Relaxed point defects in GeS (Pnma)

Each is one defect in a periodic cell, named by the atoms that it adds and removes. Nearby atoms may have rearranged, and its site needn't be the most stable one. Unless it was free, the lattice is the bulk crystal's, which may come from another functional.

Ga in place of one Ge atom (GaGe23S24, charge +1), loosely relaxed in HSE06:
48
Lattice="0 -3.6045 -8.8481 0 -10.8135 0 -10.5729 0 -4.4241" pbc="T T T"
Ga -9.224 -13.541 -12.394
S -8.961 -8.116 -11.187
S -9.064 -11.651 -11.131
S -9.044 -4.592 -11.103
Ge -6.652 -11.702 -10.546
Ge -6.605 -8.082 -10.546
Ge -6.627 -4.489 -10.528
Ge -1.265 -8.1 -9.348
S -6.957 -9.895 -8.969
S -6.971 -2.692 -8.965
S -6.93 -6.286 -8.946
S -3.505 -11.753 -8.752
S -3.589 -8.126 -8.781
S -3.448 -4.505 -8.771
Ge -9.281 -9.903 -8.354
Ge -9.277 -6.296 -8.338
Ge -9.307 -2.726 -8.329
Ge -3.937 -9.943 -7.198
Ge -3.921 -6.318 -7.215
Ge -3.915 -2.743 -7.187
S -8.947 -11.729 -6.79
S -8.966 -8.097 -6.765
S -8.939 -4.508 -6.742
S -1.633 -9.911 -6.533
S -1.628 -6.307 -6.539
S -1.629 -2.703 -6.471
Ge -6.655 -11.712 -6.123
Ge -6.665 -8.049 -6.124
Ge -6.619 -4.477 -6.083
Ge -1.325 -8.11 -4.95
Ge -1.32 -11.695 -4.923
Ge -1.298 -4.525 -4.923
S -7.196 -9.894 -4.621
S -6.995 -6.293 -4.51
S -7.011 -2.673 -4.517
S -3.649 -11.744 -4.331
S -3.661 -8.117 -4.35
S -3.603 -4.522 -4.256
Ge -9.319 -6.289 -3.938
Ge -9.327 -2.734 -3.921
Ge -3.972 -9.93 -2.771
Ge -3.941 -6.357 -2.711
Ge -3.903 -2.701 -2.687
S -1.617 -9.892 -2.222
S -1.578 -6.327 -2.083
S -1.524 -2.651 -2.079
Ge -1.224 -8.17 -0.597
Ge -1.176 -0.784 -0.615

Ga in place of one Ge atom (GaGe23S24, atomic moments summing to 0.7 μB), relaxed in HSE06:
48
Lattice="0 -3.6045 -8.8481 0 -10.8135 0 -10.5729 0 -4.4241" pbc="T T T"
Ge -9.298 -9.899 -12.71
Ge -9.306 -6.316 -12.706
Ga -9.376 -13.516 -12.594
S -9.018 -11.66 -11.112
S -8.937 -8.104 -11.133
S -9.013 -4.549 -11.112
Ge -6.663 -11.692 -10.545
Ge -6.589 -8.083 -10.508
Ge -6.655 -4.477 -10.549
S -6.96 -2.685 -8.96
S -6.934 -9.896 -8.932
S -6.914 -6.276 -8.934
S -3.535 -11.752 -8.778
S -3.6 -8.129 -8.793
S -3.511 -4.513 -8.783
Ge -9.262 -9.901 -8.34
Ge -9.25 -6.299 -8.342
Ge -9.281 -2.709 -8.328
Ge -3.948 -9.948 -7.219
Ge -3.944 -6.32 -7.223
Ge -3.936 -2.736 -7.208
S -8.947 -11.717 -6.763
S -8.945 -8.093 -6.752
S -8.932 -4.504 -6.746
S -1.638 -9.914 -6.538
S -1.639 -6.315 -6.534
S -1.633 -2.713 -6.5
Ge -6.641 -11.677 -6.075
Ge -6.638 -8.087 -6.075
Ge -6.62 -4.475 -6.064
Ge -1.32 -8.113 -4.951
Ge -1.306 -11.708 -4.946
Ge -1.306 -4.523 -4.927
S -7.108 -9.89 -4.55
S -6.979 -6.289 -4.492
S -6.99 -2.672 -4.493
S -3.637 -11.735 -4.342
S -3.652 -8.134 -4.348
S -3.631 -4.527 -4.313
Ge -3.965 -9.939 -2.759
Ge -3.955 -6.348 -2.742
Ge -3.933 -2.716 -2.735
S -1.607 -9.907 -2.182
S -1.603 -6.322 -2.13
S -1.578 -2.692 -2.128
Ge -1.213 -8.148 -0.583
Ge -1.189 -0.844 -0.59
Ge -1.267 -4.506 -0.549

Ga in place of one Ge atom (GaGe23S24, charge -1), relaxed in HSE06:
48
Lattice="0 -3.6045 -8.8481 0 -10.8135 0 -10.5729 0 -4.4241" pbc="T T T"
Ga -9.498 -13.515 -12.8
Ge -9.264 -9.909 -12.657
Ge -9.26 -6.301 -12.662
S -8.966 -11.656 -11.087
S -8.901 -8.1 -11.093
S -8.957 -4.544 -11.103
Ge -6.662 -11.675 -10.518
Ge -6.571 -8.083 -10.455
Ge -6.651 -4.48 -10.539
S -6.911 -9.89 -8.878
S -6.901 -6.274 -8.898
S -6.944 -2.684 -8.94
S -3.595 -11.746 -8.791
S -3.62 -8.129 -8.798
S -3.588 -4.514 -8.774
Ge -9.25 -9.904 -8.317
Ge -9.234 -6.305 -8.328
Ge -9.262 -2.699 -8.328
Ge -3.972 -9.948 -7.23
Ge -3.967 -6.325 -7.217
Ge -3.979 -2.723 -7.216
S -8.943 -11.72 -6.746
S -8.934 -8.09 -6.735
S -8.929 -4.497 -6.74
S -1.646 -9.914 -6.559
S -1.641 -6.32 -6.543
S -1.653 -2.712 -6.53
Ge -6.61 -11.656 -6.055
Ge -6.606 -8.113 -6.056
Ge -6.616 -4.48 -6.059
Ge -1.293 -11.712 -4.974
Ge -1.309 -8.115 -4.966
Ge -1.316 -4.517 -4.944
S -7.002 -9.891 -4.519
S -6.95 -6.29 -4.482
S -6.948 -2.676 -4.487
S -3.627 -11.728 -4.356
S -3.658 -4.531 -4.375
S -3.635 -8.144 -4.35
Ge -3.962 -9.943 -2.756
Ge -3.973 -6.335 -2.778
Ge -3.974 -2.729 -2.783
S -1.639 -6.299 -2.178
S -1.642 -2.72 -2.176
S -1.603 -9.916 -2.122
Ge -1.229 -8.115 -0.56
Ge -1.29 -4.506 -0.597
Ge -1.222 -0.891 -0.555
